Relaxed surfaces of Bi2InO6 (P321)

Miller indices refer to the conventional cell with roughly a = 9.5 Å, c = 4.9 Å. A slab's termination, or an adsorbate's site, needn't be the most stable one. Unless it was free, the lattice is the bulk crystal's, which may come from another functional.

A (01-11) slab with N added as an adsorbate (12 Bi, 6 In, 1 N and 36 O atoms), relaxed in RPBE with the first 28 atoms held:
55
Lattice="9.6104 0 0 -4.8052 9.6922 0 0 0 22.327" pbc="T T F"
O 4.655 3.527 5.897
Bi -3.218 7.346 6.179
O 4.893 8.787 6.336
O 5.836 3.591 6.376
O -1.67 8.809 6.462
Bi 2.815 1.314 6.601
O 1.671 8.619 6.596
O 0.774 3.274 6.735
Bi 1.628 5.148 7.294
O 3.503 6.571 7.752
Bi 3.334 8.766 7.815
O 4.548 1.119 7.869
O -0.106 6.345 7.894
O -3.077 6.225 8.023
In 0.029 8.623 7.965
O 7.958 1.229 8.131
O 1.549 1.075 8.223
In 0 2.545 8.709
Bi 6.15 2.545 8.709
O 1.549 4.016 9.195
O -1.652 3.862 9.287
O 4.58 4.004 9.364
In 4.805 6.186 9.396
O 4.821 8.388 9.425
O 1.721 8.554 9.382
Bi -1.467 6 9.54
O -1.496 8.219 9.582
Bi -3.075 9.664 10.245
O 0.139 1.55 10.663
O 3.13 1.687 10.803
O 6.512 1.749 10.928
Bi 2.889 3.88 10.888
O 6.431 6.009 10.904
O 0.109 6.115 10.935
O 3.158 6.107 10.931
Bi 1.688 7.714 11.365
O 0.092 9.113 12.018
Bi 8.298 1.631 12.149
O 3.19 9.035 12.106
In 4.765 1.565 12.184
O 4.487 3.688 12.284
O -2.831 8.875 12.443
O 1.563 3.673 12.456
O -1.515 3.618 12.723
In 0.119 5.046 12.864
Bi 6.115 5.204 12.994
O 1.093 6.984 13.315
In 4.865 8.641 13.43
O -1.526 6.158 13.638
Bi -0.994 8.222 13.671
O -0.329 0.952 13.86
O 5.012 6.736 14.019
O 5.983 1.877 14.324
O 3.925 1.331 14.404
N 4.976 1.668 15.051

A (01-11) slab with Cl added as an adsorbate (12 Bi, 1 Cl, 6 In and 36 O atoms), relaxed in RPBE with the first 28 atoms held:
55
Lattice="9.6104 0 0 -4.8052 9.6922 0 0 0 22.327" pbc="T T F"
O 4.655 3.527 5.897
Bi -3.218 7.346 6.179
O 4.893 8.787 6.336
O 5.836 3.591 6.376
O -1.67 8.809 6.462
Bi 2.815 1.314 6.601
O 1.671 8.619 6.596
O 0.774 3.274 6.735
Bi 1.628 5.148 7.294
O 3.503 6.571 7.752
Bi 3.334 8.766 7.815
O 4.548 1.119 7.869
O -0.106 6.345 7.894
O -3.077 6.225 8.023
In 0.029 8.623 7.965
O 7.958 1.229 8.131
O 1.549 1.075 8.223
In 0 2.545 8.709
Bi 6.15 2.545 8.709
O 1.549 4.016 9.195
O -1.652 3.862 9.287
O 4.58 4.004 9.364
In 4.805 6.186 9.396
O 4.821 8.388 9.425
O 1.721 8.554 9.382
Bi -1.467 6 9.54
O -1.496 8.219 9.582
Bi -3.075 9.664 10.245
O 0.149 1.544 10.675
O 3.119 1.677 10.774
O 6.566 1.75 10.816
Bi 2.889 3.874 10.898
O 6.434 6.005 10.914
O 0.107 6.135 10.951
O 3.174 6.096 10.955
Bi 1.695 7.712 11.366
In 4.843 1.543 12.016
O 0.089 9.139 12.044
O 3.183 9.038 12.119
Bi 8.3 1.636 12.183
O 4.477 3.594 12.321
O -2.841 8.916 12.385
O 1.586 3.695 12.487
O -1.488 3.644 12.685
In 0.126 5.061 12.877
Bi 6.132 5.19 13.008
O 1.054 7.018 13.338
In 4.883 8.632 13.4
O -1.525 6.126 13.71
Bi -0.993 8.214 13.698
O -0.297 0.935 13.888
O 6.195 1.773 13.919
O 5.04 6.74 14.023
Cl 6.31 0.751 15.182
O 4.911 0.163 15.554

A (01-11) slab with Cl added as an adsorbate (12 Bi, 1 Cl, 6 In and 36 O atoms), relaxed in RPBE with the first 29 atoms held:
55
Lattice="9.6104 0 0 -4.8052 9.6922 0 0 0 22.327" pbc="T T F"
O 3.853 0.371 5.637
O 4.954 6.629 5.929
O -1.558 6.267 6.037
O -0.081 0.914 6.131
O 6.551 1.527 6.263
O 1.058 7.016 6.436
In 4.877 8.581 6.395
Bi -1.008 8.232 6.459
In 0.169 5.033 6.898
Bi 6.117 5.1 6.885
O -1.451 3.73 7.205
O 1.681 3.723 7.34
In 4.804 1.485 7.425
O 4.525 3.64 7.505
Bi 8.152 1.616 7.567
O -2.875 8.668 7.567
O 3.249 8.928 7.741
O 0.073 9.016 8.075
Bi 1.73 7.664 8.389
O 0.103 6.077 8.805
O 3.172 1.653 9.004
O 6.422 1.676 9.018
Bi 2.934 3.818 8.985
O 3.172 5.983 8.967
O 6.422 5.959 8.953
O 0.103 1.558 9.165
Bi -3.075 9.664 9.582
O -1.496 8.219 10.245
Bi -1.467 6 10.287
In 4.809 6.173 10.386
O 1.752 8.385 10.413
O 4.86 8.376 10.403
O 4.498 4.004 10.464
O -1.585 3.905 10.686
O 1.589 4.028 10.822
Bi 6.154 2.473 10.979
In 0.005 2.505 11.148
O 1.568 1.023 11.539
O 8.003 1.178 11.799
O 6.517 6.176 11.798
In 0.057 8.576 11.84
O -0.094 6.372 11.937
O 4.562 1.013 12.049
O 3.515 6.517 12.049
Bi 3.397 8.753 12.002
Bi 1.727 5.349 12.557
Bi 2.817 1.115 13.234
O 1.726 8.435 13.187
O 0.594 3.187 13.273
O -1.658 8.669 13.393
O 4.935 8.693 13.493
Bi -3.218 7.207 13.674
O 3.726 3.863 14.362
O 4.949 4.194 14.367
Cl -0.488 3.267 14.589

A (01-11) slab with Cl added as an adsorbate (12 Bi, 1 Cl, 6 In and 36 O atoms), relaxed in RPBE with the first 28 atoms held:
55
Lattice="9.6104 0 0 -4.8052 9.6922 0 0 0 22.327" pbc="T T F"
O 4.655 3.527 5.897
Bi -3.218 7.346 6.179
O 4.893 8.787 6.336
O 5.836 3.591 6.376
O -1.67 8.809 6.462
Bi 2.815 1.314 6.601
O 1.671 8.619 6.596
O 0.774 3.274 6.735
Bi 1.628 5.148 7.294
O 3.503 6.571 7.752
Bi 3.334 8.766 7.815
O 4.548 1.119 7.869
O -0.106 6.345 7.894
O -3.077 6.225 8.023
In 0.029 8.623 7.965
O 7.958 1.229 8.131
O 1.549 1.075 8.223
In 0 2.545 8.709
Bi 6.15 2.545 8.709
O 1.549 4.016 9.195
O -1.652 3.862 9.287
O 4.58 4.004 9.364
In 4.805 6.186 9.396
O 4.821 8.388 9.425
O 1.721 8.554 9.382
Bi -1.467 6 9.54
O -1.496 8.219 9.582
Bi -3.075 9.664 10.245
O 0.12 1.485 10.674
O 6.424 1.753 10.666
O 3.129 1.629 10.793
Bi 2.899 3.849 10.893
O 6.442 5.959 10.885
O 0.123 6.101 10.909
O 3.155 6.075 10.898
Bi 1.711 7.696 11.343
O 0.061 9.035 11.87
O 3.263 8.937 12.018
In 4.841 1.532 12.182
O -2.851 8.752 12.226
Bi 8.174 1.556 12.272
O 4.524 3.678 12.263
O -1.444 3.652 12.505
O 1.638 3.69 12.503
In 0.144 5.032 12.843
Bi 6.198 5.107 12.947
O 1.102 6.98 13.299
In 4.914 8.561 13.35
O 6.498 1.466 13.466
O -1.519 6.13 13.637
Bi -0.918 8.227 13.594
O -0.128 0.873 13.758
O 5.074 6.646 13.937
O 3.505 1.036 14.018
Cl 3.826 1.817 15.459

A (01-11) slab (12 Bi, 6 In and 36 O atoms), relaxed in RPBE with the first 28 atoms held:
54
Lattice="9.6104 0 0 -4.8052 9.6922 0 0 0 22.327" pbc="T T F"
O 4.655 3.527 5.897
Bi -3.218 7.346 6.179
O 4.893 8.787 6.336
O 5.836 3.591 6.376
O -1.67 8.809 6.462
Bi 2.815 1.314 6.601
O 1.671 8.619 6.596
O 0.774 3.274 6.735
Bi 1.628 5.148 7.294
O 3.503 6.571 7.752
Bi 3.334 8.766 7.815
O 4.548 1.119 7.869
O -0.106 6.345 7.894
O -3.077 6.225 8.023
In 0.029 8.623 7.965
O 7.958 1.229 8.131
O 1.549 1.075 8.223
In 0 2.545 8.709
Bi 6.15 2.545 8.709
O 1.549 4.016 9.195
O -1.652 3.862 9.287
O 4.58 4.004 9.364
In 4.805 6.186 9.396
O 4.821 8.388 9.425
O 1.721 8.554 9.382
Bi -1.467 6 9.54
O -1.496 8.219 9.582
Bi -3.075 9.664 10.245
O 0.137 1.505 10.665
O 3.138 1.61 10.706
O 6.525 1.684 10.845
Bi 2.939 3.842 10.877
O 6.437 5.977 10.909
O 0.166 6.11 10.942
O 3.216 6.059 10.953
Bi 1.756 7.657 11.322
In 4.785 1.419 12.016
O 0.098 8.955 12.119
Bi 8.275 1.581 12.243
O -2.939 8.914 12.166
O 3.182 8.967 12.16
O 4.54 3.538 12.274
O 1.652 3.637 12.467
O -1.455 3.642 12.66
In 0.166 4.984 12.826
Bi 6.192 5.175 12.991
O 1.295 6.849 13.434
In 4.949 8.599 13.354
O -1.393 6.213 13.686
O -0.138 0.903 13.843
O 5.117 6.717 14.007
Bi -0.389 8.04 14.005
O 5.399 1.246 14.183
O 6.697 1.568 14.211

A (01-11) slab (12 Bi, 6 In and 36 O atoms), relaxed in RPBE with the first 29 atoms held:
54
Lattice="9.6104 0 0 -4.8052 9.6922 0 0 0 22.327" pbc="T T F"
O 3.853 0.371 5.637
O 4.954 6.629 5.929
O -1.558 6.267 6.037
O -0.081 0.914 6.131
O 6.551 1.527 6.263
O 1.058 7.016 6.436
In 4.877 8.581 6.395
Bi -1.008 8.232 6.459
In 0.169 5.033 6.898
Bi 6.117 5.1 6.885
O -1.451 3.73 7.205
O 1.681 3.723 7.34
In 4.804 1.485 7.425
O 4.525 3.64 7.505
Bi 8.152 1.616 7.567
O -2.875 8.668 7.567
O 3.249 8.928 7.741
O 0.073 9.016 8.075
Bi 1.73 7.664 8.389
O 0.103 6.077 8.805
O 3.172 1.653 9.004
O 6.422 1.676 9.018
Bi 2.934 3.818 8.985
O 3.172 5.983 8.967
O 6.422 5.959 8.953
O 0.103 1.558 9.165
Bi -3.075 9.664 9.582
O -1.496 8.219 10.245
Bi -1.467 6 10.287
In 4.804 6.184 10.395
O 1.738 8.386 10.419
O 4.902 8.397 10.35
O 4.477 4.007 10.483
O 1.527 4.079 10.611
O -1.588 3.902 10.684
Bi 6.161 2.463 10.988
In 0.031 2.522 11.218
O 1.585 0.98 11.468
O 8.006 1.191 11.785
O 6.522 6.191 11.79
O -0.103 6.337 11.948
In 0.041 8.58 11.89
O 4.537 1.051 12.03
Bi 3.379 8.759 12.01
O 3.561 6.574 12.083
Bi 1.685 5.141 12.508
O 0.936 3.195 13.094
Bi 2.765 1.21 13.21
O 1.712 8.573 13.211
O -1.679 8.707 13.384
O 4.952 8.789 13.462
Bi -3.238 7.264 13.653
O 3.765 3.884 14.303
O 4.98 4.205 14.402

A (01-11) slab with H added as an adsorbate (12 Bi, 1 H, 6 In and 36 O atoms), relaxed in RPBE with the first 28 atoms held:
55
Lattice="9.6104 0 0 -4.8052 9.6922 0 0 0 22.327" pbc="T T F"
O 4.655 3.527 5.897
Bi -3.218 7.346 6.179
O 4.893 8.787 6.336
O 5.836 3.591 6.376
O -1.67 8.809 6.462
Bi 2.815 1.314 6.601
O 1.671 8.619 6.596
O 0.774 3.274 6.735
Bi 1.628 5.148 7.294
O 3.503 6.571 7.752
Bi 3.334 8.766 7.815
O 4.548 1.119 7.869
O -0.106 6.345 7.894
O -3.077 6.225 8.023
In 0.029 8.623 7.965
O 7.958 1.229 8.131
O 1.549 1.075 8.223
In 0 2.545 8.709
Bi 6.15 2.545 8.709
O 1.549 4.016 9.195
O -1.652 3.862 9.287
O 4.58 4.004 9.364
In 4.805 6.186 9.396
O 4.821 8.388 9.425
O 1.721 8.554 9.382
Bi -1.467 6 9.54
O -1.496 8.219 9.582
Bi -3.075 9.664 10.245
O 0.058 1.604 10.684
O 6.395 1.807 10.74
Bi 2.907 3.853 10.911
O 6.457 5.895 10.915
O 3.193 6.115 10.94
O 3.143 1.71 10.951
O 0.136 6.215 10.956
Bi 1.78 7.756 11.325
O 0.094 9.106 11.751
O 3.204 9.107 12.132
Bi 8.146 1.75 12.16
O 4.508 3.716 12.329
O -1.348 3.915 12.305
In 4.783 1.539 12.416
O -2.865 8.676 12.464
O 1.692 3.806 12.582
Bi 6.33 4.779 12.919
In 0.248 5.205 12.89
O 1.185 7.137 13.327
Bi -0.95 8.282 13.392
O 6.524 2.228 13.454
In 4.873 8.836 13.501
O -0.203 1.169 13.732
O -1.41 6.303 13.874
O 4.055 0.406 14.246
O 4.848 7.004 14.412
H 3.93 6.779 14.647

A (01-11) slab with H added as an adsorbate (12 Bi, 1 H, 6 In and 36 O atoms), relaxed in RPBE with the first 29 atoms held:
55
Lattice="9.6104 0 0 -4.8052 9.6922 0 0 0 22.327" pbc="T T F"
O 3.853 0.371 5.637
O 4.954 6.629 5.929
O -1.558 6.267 6.037
O -0.081 0.914 6.131
O 6.551 1.527 6.263
O 1.058 7.016 6.436
In 4.877 8.581 6.395
Bi -1.008 8.232 6.459
In 0.169 5.033 6.898
Bi 6.117 5.1 6.885
O -1.451 3.73 7.205
O 1.681 3.723 7.34
In 4.804 1.485 7.425
O 4.525 3.64 7.505
Bi 8.152 1.616 7.567
O -2.875 8.668 7.567
O 3.249 8.928 7.741
O 0.073 9.016 8.075
Bi 1.73 7.664 8.389
O 0.103 6.077 8.805
O 3.172 1.653 9.004
O 6.422 1.676 9.018
Bi 2.934 3.818 8.985
O 3.172 5.983 8.967
O 6.422 5.959 8.953
O 0.103 1.558 9.165
Bi -3.075 9.664 9.582
O -1.496 8.219 10.245
Bi -1.467 6 10.287
In 4.805 6.178 10.389
O 1.747 8.387 10.415
O 4.863 8.382 10.403
O 4.495 4.007 10.467
O -1.591 3.906 10.684
O 1.587 4.033 10.778
Bi 6.152 2.475 10.974
In 0.012 2.505 11.166
O 1.579 1.009 11.524
O 7.999 1.184 11.821
O 6.516 6.178 11.802
In 0.055 8.572 11.849
O -0.094 6.362 11.946
Bi 3.386 8.753 12.002
O 4.561 1.012 12.054
O 3.518 6.53 12.06
Bi 1.717 5.301 12.54
Bi 2.81 1.117 13.226
O 0.561 3.195 13.211
O 1.72 8.465 13.199
O -1.664 8.668 13.403
O 4.93 8.722 13.497
Bi -3.24 7.221 13.669
H -0.173 3.162 13.846
O 3.714 3.844 14.371
O 4.939 4.185 14.39

A (01-11) slab with C added as an adsorbate (12 Bi, 1 C, 6 In and 36 O atoms), relaxed in RPBE with the first 28 atoms held:
55
Lattice="9.6104 0 0 -4.8052 9.6922 0 0 0 22.327" pbc="T T F"
O 4.655 3.527 5.897
Bi -3.218 7.346 6.179
O 4.893 8.787 6.336
O 5.836 3.591 6.376
O -1.67 8.809 6.462
Bi 2.815 1.314 6.601
O 1.671 8.619 6.596
O 0.774 3.274 6.735
Bi 1.628 5.148 7.294
O 3.503 6.571 7.752
Bi 3.334 8.766 7.815
O 4.548 1.119 7.869
O -0.106 6.345 7.894
O -3.077 6.225 8.023
In 0.029 8.623 7.965
O 7.958 1.229 8.131
O 1.549 1.075 8.223
In 0 2.545 8.709
Bi 6.15 2.545 8.709
O 1.549 4.016 9.195
O -1.652 3.862 9.287
O 4.58 4.004 9.364
In 4.805 6.186 9.396
O 4.821 8.388 9.425
O 1.721 8.554 9.382
Bi -1.467 6 9.54
O -1.496 8.219 9.582
Bi -3.075 9.664 10.245
O -0.025 1.58 10.737
O 6.271 1.663 10.701
O 3.198 1.687 10.864
Bi 2.967 3.826 10.905
O 6.44 6.03 10.948
O 3.225 6.073 10.943
O 0.159 6.112 10.968
Bi 1.748 7.665 11.343
Bi 7.92 1.654 12.012
O 3.334 9.078 12.237
O 0.132 8.899 12.301
In 4.668 1.427 12.403
O 4.587 3.645 12.368
O 1.676 3.632 12.499
O -1.456 3.648 12.623
In 0.199 4.978 12.84
O -2.887 9.075 12.835
Bi 6.184 5.06 12.99
O 1.556 6.8 13.415
O 6.501 1.481 13.527
In 4.743 8.351 13.581
C 1.998 0.276 13.822
O -1.164 6.225 13.895
O 3.072 0.933 14.043
O 4.98 6.462 14.107
Bi -0.045 7.959 14.238
O 0.932 0.367 14.582

A (01-11) slab with OH added as an adsorbate (12 Bi, 1 H, 6 In and 37 O atoms), relaxed in RPBE with the first 28 atoms held:
56
Lattice="9.6104 0 0 -4.8052 9.6922 0 0 0 22.327" pbc="T T F"
O 4.655 3.527 5.897
Bi -3.218 7.346 6.179
O 4.893 8.787 6.336
O 5.836 3.591 6.376
O -1.67 8.809 6.462
Bi 2.815 1.314 6.601
O 1.671 8.619 6.596
O 0.774 3.274 6.735
Bi 1.628 5.148 7.294
O 3.503 6.571 7.752
Bi 3.334 8.766 7.815
O 4.548 1.119 7.869
O -0.106 6.345 7.894
O -3.077 6.225 8.023
In 0.029 8.623 7.965
O 7.958 1.229 8.131
O 1.549 1.075 8.223
In 0 2.545 8.709
Bi 6.15 2.545 8.709
O 1.549 4.016 9.195
O -1.652 3.862 9.287
O 4.58 4.004 9.364
In 4.805 6.186 9.396
O 4.821 8.388 9.425
O 1.721 8.554 9.382
Bi -1.467 6 9.54
O -1.496 8.219 9.582
Bi -3.075 9.664 10.245
O 0.112 1.586 10.678
O 3.144 1.694 10.91
O 6.461 1.814 10.876
Bi 2.906 3.849 10.914
O 6.428 5.992 10.916
O 3.182 6.089 10.928
O 0.084 6.178 10.987
Bi 1.772 7.715 11.321
O 0.116 9.107 11.722
O 3.204 9.033 12.121
Bi 8.255 1.688 12.205
In 4.788 1.538 12.318
O 4.521 3.685 12.366
O -2.817 8.742 12.394
O 1.641 3.772 12.539
O -1.454 3.771 12.614
In 0.152 5.117 12.91
Bi 6.112 5.17 12.99
O 1.08 7.095 13.317
Bi -0.946 8.254 13.328
In 4.864 8.63 13.453
O -0.111 0.968 13.746
O 6.501 1.902 13.807
O -1.515 6.292 13.831
O 4.919 6.683 13.921
O 4.098 0.383 14.231
H 5.555 0.647 14.84
O 6.494 1.042 14.934

A (01-11) slab with OH added as an adsorbate (12 Bi, 1 H, 6 In and 37 O atoms), relaxed in RPBE with the first 28 atoms held:
56
Lattice="9.6104 0 0 -4.8052 9.6922 0 0 0 22.327" pbc="T T F"
O 4.655 3.527 5.897
Bi -3.218 7.346 6.179
O 4.893 8.787 6.336
O 5.836 3.591 6.376
O -1.67 8.809 6.462
Bi 2.815 1.314 6.601
O 1.671 8.619 6.596
O 0.774 3.274 6.735
Bi 1.628 5.148 7.294
O 3.503 6.571 7.752
Bi 3.334 8.766 7.815
O 4.548 1.119 7.869
O -0.106 6.345 7.894
O -3.077 6.225 8.023
In 0.029 8.623 7.965
O 7.958 1.229 8.131
O 1.549 1.075 8.223
In 0 2.545 8.709
Bi 6.15 2.545 8.709
O 1.549 4.016 9.195
O -1.652 3.862 9.287
O 4.58 4.004 9.364
In 4.805 6.186 9.396
O 4.821 8.388 9.425
O 1.721 8.554 9.382
Bi -1.467 6 9.54
O -1.496 8.219 9.582
Bi -3.075 9.664 10.245
O 6.452 1.709 10.638
O 0.046 1.571 10.74
O 3.124 1.712 10.848
Bi 2.891 3.878 10.928
O 6.436 6.014 10.918
O 0.143 6.11 10.91
O 3.168 6.101 10.927
Bi 1.728 7.73 11.372
O 0.054 9.054 11.947
In 4.87 1.535 12.053
O 3.312 9.018 12.111
Bi 8.086 1.632 12.174
O 4.519 3.657 12.318
O -1.463 3.687 12.6
O 1.62 3.698 12.557
O -2.711 8.97 12.635
In 0.14 5.085 12.838
Bi 6.165 5.135 12.985
O 1.166 6.991 13.309
In 4.976 8.55 13.4
O 6.453 1.477 13.455
H 0.74 1.442 13.682
O -1.487 6.22 13.673
Bi -0.878 8.249 13.744
O -0.112 0.989 13.849
O 4.935 6.616 13.929
O -3.126 8.775 15.968
O -3.258 9.652 16.844

A (01-11) slab with OH added as an adsorbate (12 Bi, 1 H, 6 In and 37 O atoms), relaxed in RPBE with the first 28 atoms held:
56
Lattice="9.6104 0 0 -4.8052 9.6922 0 0 0 22.327" pbc="T T F"
O 4.655 3.527 5.897
Bi -3.218 7.346 6.179
O 4.893 8.787 6.336
O 5.836 3.591 6.376
O -1.67 8.809 6.462
Bi 2.815 1.314 6.601
O 1.671 8.619 6.596
O 0.774 3.274 6.735
Bi 1.628 5.148 7.294
O 3.503 6.571 7.752
Bi 3.334 8.766 7.815
O 4.548 1.119 7.869
O -0.106 6.345 7.894
O -3.077 6.225 8.023
In 0.029 8.623 7.965
O 7.958 1.229 8.131
O 1.549 1.075 8.223
In 0 2.545 8.709
Bi 6.15 2.545 8.709
O 1.549 4.016 9.195
O -1.652 3.862 9.287
O 4.58 4.004 9.364
In 4.805 6.186 9.396
O 4.821 8.388 9.425
O 1.721 8.554 9.382
Bi -1.467 6 9.54
O -1.496 8.219 9.582
Bi -3.075 9.664 10.245
O 0.135 1.482 10.663
O 6.414 1.795 10.689
O 3.152 1.585 10.82
O 3.155 6.037 10.826
Bi 2.908 3.834 10.895
O 6.44 5.926 10.874
O 0.117 6.118 10.897
Bi 1.756 7.694 11.383
O 0.049 8.963 11.873
O 3.256 8.996 12.089
O -3.01 8.715 12.163
In 4.852 1.461 12.293
Bi 8.239 1.617 12.3
O 4.525 3.636 12.306
O 1.576 3.636 12.43
O -1.382 3.765 12.57
In 0.206 5.143 12.856
Bi 6.135 5.065 12.915
O 1.376 6.859 13.269
O 6.566 1.657 13.486
Bi -1.305 8.435 13.496
O 4.773 6.5 13.616
In 4.849 8.544 13.553
O -1.5 6.375 13.655
O -0.12 0.919 13.798
O 3.855 0.638 14.085
O -3 8.539 15
H -2.899 9.459 15.322

A (01-11) slab with OH added as an adsorbate (12 Bi, 1 H, 6 In and 37 O atoms), relaxed in RPBE with the first 29 atoms held:
56
Lattice="9.6104 0 0 -4.8052 9.6922 0 0 0 22.327" pbc="T T F"
O 3.853 0.371 5.637
O 4.954 6.629 5.929
O -1.558 6.267 6.037
O -0.081 0.914 6.131
O 6.551 1.527 6.263
O 1.058 7.016 6.436
In 4.877 8.581 6.395
Bi -1.008 8.232 6.459
In 0.169 5.033 6.898
Bi 6.117 5.1 6.885
O -1.451 3.73 7.205
O 1.681 3.723 7.34
In 4.804 1.485 7.425
O 4.525 3.64 7.505
Bi 8.152 1.616 7.567
O -2.875 8.668 7.567
O 3.249 8.928 7.741
O 0.073 9.016 8.075
Bi 1.73 7.664 8.389
O 0.103 6.077 8.805
O 3.172 1.653 9.004
O 6.422 1.676 9.018
Bi 2.934 3.818 8.985
O 3.172 5.983 8.967
O 6.422 5.959 8.953
O 0.103 1.558 9.165
Bi -3.075 9.664 9.582
O -1.496 8.219 10.245
Bi -1.467 6 10.287
In 4.806 6.176 10.393
O 1.752 8.379 10.415
O 4.868 8.382 10.397
O 4.495 4.005 10.465
O -1.586 3.91 10.67
O 1.59 4.031 10.777
Bi 6.154 2.477 10.976
In 0.01 2.505 11.161
O 1.581 1.009 11.518
O 8 1.179 11.815
O 6.524 6.183 11.796
In 0.061 8.574 11.846
O -0.099 6.365 11.947
O 4.566 1.016 12.036
Bi 3.393 8.75 12.007
O 3.525 6.527 12.067
Bi 1.71 5.296 12.544
Bi 2.821 1.13 13.218
O 0.552 3.204 13.191
O 1.722 8.465 13.198
O -1.649 8.684 13.396
O 4.941 8.721 13.494
Bi -3.217 7.227 13.668
H -0.166 3.171 13.844
O 3.266 3.801 14.705
O 5.449 4.335 14.669
O 4.342 4.235 15.367

A (01-11) slab with Bi3 beyond the crystal's formula (21 Bi, 9 In and 54 O atoms), relaxed in r2SCAN:
84
Lattice="9.3925 0 0 -4.6962 9.4736 0 0 0 28.12" pbc="T T F"
Bi -3.16 6.983 7.298
O 4.83 8.46 7.49
O -1.639 8.43 7.555
Bi 2.681 1.029 7.737
O 1.73 8.282 7.681
Bi 1.738 5.093 8.443
O 4.409 0.969 8.857
O 0.005 6.138 8.945
O 3.348 6.281 8.894
Bi 3.295 8.576 8.943
In 0.096 8.333 9.008
O 7.863 1.194 9.069
O 6.358 6.011 9.127
O 1.452 1.01 9.35
Bi 5.951 2.438 9.893
In -0.023 2.365 9.983
O -1.533 3.815 10.117
O 1.504 3.864 10.152
O 4.349 3.909 10.444
O 1.701 8.337 10.449
O -1.349 7.914 10.518
O 4.646 8.152 10.461
Bi -1.38 5.836 10.644
In 4.696 6.023 10.567
Bi -2.955 9.319 11.439
O 0.088 1.493 11.844
O 3.106 1.64 11.827
O 6.279 1.631 11.823
O 3.033 5.844 11.932
O 6.345 5.833 11.896
Bi 2.842 3.727 11.97
O 0.141 5.882 12.075
Bi 1.684 7.552 12.497
Bi 7.962 1.623 13.245
O 3.229 8.94 13.232
In 4.663 1.424 13.303
O -0.053 8.742 13.281
O 4.415 3.542 13.356
O -1.527 3.684 13.381
O -3.036 8.46 13.537
O 1.508 3.52 13.576
In 0.025 4.979 14.06
Bi 5.991 4.979 14.06
O 1.508 6.439 14.544
O 6.357 1.499 14.583
O -1.527 6.274 14.739
O -0.053 1.217 14.839
O 4.415 6.417 14.764
In 4.663 8.534 14.817
O 3.229 1.018 14.888
Bi -1.431 8.335 14.875
Bi 1.684 2.406 15.623
O 0.141 4.077 16.045
O 3.033 4.114 16.188
O 6.345 4.125 16.224
Bi 2.842 6.232 16.15
O -3.113 8.327 16.297
O 3.106 8.318 16.293
O 0.088 8.465 16.276
Bi 6.437 0.639 16.681
Bi -1.38 4.123 17.476
O 8.044 2.044 17.602
In 4.696 3.935 17.553
O 1.701 1.621 17.671
O 4.646 1.807 17.659
O 4.349 6.049 17.676
O -1.533 6.143 18.003
O 1.504 6.095 17.968
In -0.023 7.594 18.137
Bi -3.442 7.52 18.227
O 1.452 8.948 18.77
O 6.358 3.947 18.993
In 0.096 1.625 19.112
O -1.53 8.764 19.051
Bi 3.295 1.383 19.177
O 3.348 3.677 19.226
O 0.005 3.82 19.175
O 4.409 8.99 19.263
Bi 1.738 4.865 19.677
O 1.73 1.677 20.439
Bi 2.681 8.929 20.383
O 4.83 1.499 20.63
O 7.754 1.528 20.565
Bi 6.233 2.976 20.822

A (01-11) slab with Bi3O2 beyond the crystal's formula (21 Bi, 9 In and 56 O atoms), relaxed in r2SCAN:
86
Lattice="9.3925 0 0 -4.6962 9.4736 0 0 0 28.12" pbc="T T F"
Bi -3.389 6.999 7.456
O -4.335 8.885 7.643
O -1.657 8.302 7.699
Bi 2.571 0.911 7.772
O 1.797 8.306 7.761
O 0.837 3.22 7.991
Bi 1.721 4.963 8.614
O 3.994 6.595 8.664
O 4.429 0.958 8.848
In 0.106 8.336 9.021
Bi 3.404 8.629 8.954
O 0 6.146 9.117
O 7.833 1.185 9.242
O -2.904 5.965 9.238
O 1.617 0.967 9.61
In 0.052 2.441 9.805
Bi 5.978 2.406 9.938
O -1.534 3.761 10.354
O 4.319 3.94 10.457
O 1.447 3.965 10.508
O 1.799 8.201 10.459
In 4.774 6.065 10.599
Bi -1.368 5.825 10.7
O -1.41 8.059 10.674
O 4.825 8.24 10.664
Bi -2.929 9.388 11.427
O 0.2 1.477 11.778
O 3.128 1.524 11.919
O 6.305 1.592 11.918
Bi 2.88 3.718 12.002
O 6.377 5.834 11.97
O 3.123 5.881 11.969
O 0.143 5.987 12.152
Bi 1.75 7.52 12.497
Bi 8.06 1.625 13.21
O 3.247 8.948 13.208
In 4.728 1.384 13.386
O 4.461 3.484 13.36
O -1.515 3.668 13.425
O -2.961 8.55 13.372
O 0.086 8.72 13.356
O 1.567 3.525 13.621
In 0.056 4.979 14.06
Bi 6.025 4.979 14.06
O 1.567 6.434 14.499
O 6.432 1.408 14.748
O -1.515 6.29 14.695
In 4.728 8.575 14.734
O 0.086 1.239 14.764
O 4.461 6.474 14.76
O 3.247 1.01 14.912
Bi -1.333 8.334 14.91
Bi 1.75 2.438 15.623
O 0.143 3.971 15.968
O 6.377 4.125 16.15
Bi 2.88 6.24 16.118
O 3.123 4.078 16.151
O -3.087 8.367 16.202
O 3.128 8.434 16.201
O 0.2 8.481 16.342
Bi 6.464 0.57 16.693
O 7.983 1.899 17.446
Bi -1.368 4.133 17.42
O 4.825 1.718 17.456
In 4.774 3.893 17.521
O 1.447 5.993 17.612
O 1.799 1.758 17.661
O 4.319 6.019 17.663
O -1.534 6.197 17.766
Bi -3.414 7.552 18.182
In 0.052 7.517 18.315
O 1.617 8.991 18.51
O 6.488 3.993 18.882
O -1.559 8.773 18.878
O 0 3.812 19.003
In 0.106 1.622 19.099
Bi 3.404 1.33 19.166
O 4.429 9 19.272
O 3.994 3.363 19.456
Bi 1.721 4.996 19.506
O 0.837 6.738 20.129
Bi 2.571 9.047 20.348
O 1.797 1.652 20.359
O 7.735 1.657 20.421
O 5.058 1.074 20.477
Bi 6.004 2.96 20.664
